Relaxed surfaces of La3Ga2Al9 (Immm)

Miller indices refer to the conventional cell with roughly a = 4.4 Å, b = 10.2 Å, c = 13.1 Å. A slab's termination, or an adsorbate's site, needn't be the most stable one. Unless it was free, the lattice is the bulk crystal's, which may come from another functional.

A (123) slab (36 Al, 8 Ga and 12 La atoms), relaxed in r2SCAN:
56
Lattice="8.5266 0 0 -3.6005 12.9976 0 0 0 25.0414" pbc="T T F"
Al 0.478 9.112 7.83
Al -0.082 0.425 7.88
Al -0.064 2.991 8.329
La -0.982 6.165 8.325
Al 1.987 4.772 8.433
Ga 5.993 0.616 8.548
Al 0.498 11.628 8.507
La 3.502 10.469 8.607
La 2.919 1.691 8.655
Al 5.843 3.276 8.706
Ga 4.734 7.315 8.828
Al 2.11 7.352 8.913
Al -1.972 9.161 8.851
Al -2.051 11.772 9.099
Al 1.143 3.599 10.621
Al 1.777 12.29 10.743
Al 5.253 1.905 11.027
Ga 7.178 4.149 11.027
La 4.084 5.014 11.005
Al 3.663 8.275 11.037
Al 0.666 6.143 11.064
Al 6.423 7.343 11.089
La 0.443 9.371 11.149
La 8.308 0.721 11.235
Ga -2.603 10.329 11.36
Al -0.774 12.35 11.574
Al 2.752 1.99 11.862
Al 3.415 10.715 11.993
Al 2.258 7.037 13.048
Al 6.522 2.764 13.179
Al 6.447 5.402 13.467
Ga -0.25 7.423 13.682
La 0.966 4.033 13.807
La 5.231 8.381 13.893
Ga 2.096 0.605 14.014
Al 4.021 2.849 14.015
Al 2.01 9.477 14.005
Al -0.75 10.408 13.952
Al 5.007 11.608 13.978
La 1.59 12.737 14.037
Al 3.897 5.461 14.298
Al 8.131 1.155 14.421
Al -0.802 5.98 15.943
Al 3.563 10.4 16.128
Al -0.881 8.591 16.191
Ga 0.939 10.437 16.214
Al 3.43 1.478 16.335
La 6.355 3.063 16.386
La 2.171 7.282 16.435
Ga 3.281 4.139 16.493
Al 5.175 6.124 16.534
Al 3.686 12.98 16.608
Al 0.811 1.763 16.712
La -1.871 11.586 16.717
Al 0.829 4.329 17.161
Al 5.195 8.64 17.212

A (011) slab (18 Al, 4 Ga and 6 La atoms), relaxed in r2SCAN with the first 11 atoms held:
28
Lattice="4.4815 0 0 2.2407 8.2269 0 0 0 30.3676" pbc="T T F"
Al 4.481 7.223 12.469
Al 2.241 1.609 13.276
La 4.481 4.108 13.525
Al 2.241 6.607 13.775
Al 4.481 0.993 14.581
Ga 2.241 2.356 15.786
Al 2.241 4.974 15.882
La 4.481 7.373 16.055
Al 4.481 3.863 16.805
Al 4.481 1.022 17.508
Al 2.241 6.407 18.211
Al 4.484 2.853 7.845
Ga 4.482 0.166 7.909
La 2.242 5.269 8.116
Al 2.242 1.758 8.771
Al 4.482 7.256 9.525
Al 4.483 4.415 10.249
La 4.481 0.897 11.062
Al 2.243 3.245 11.117
Ga 2.243 5.846 11.284
La 2.241 2.869 18.901
Al 4.482 5.296 19.163
Ga 4.482 7.936 19.245
Al 4.48 1.131 20.593
Al 4.482 3.789 21.324
La 2.241 6.111 21.472
Al 2.239 0.215 21.862
Al 2.241 2.791 22.189
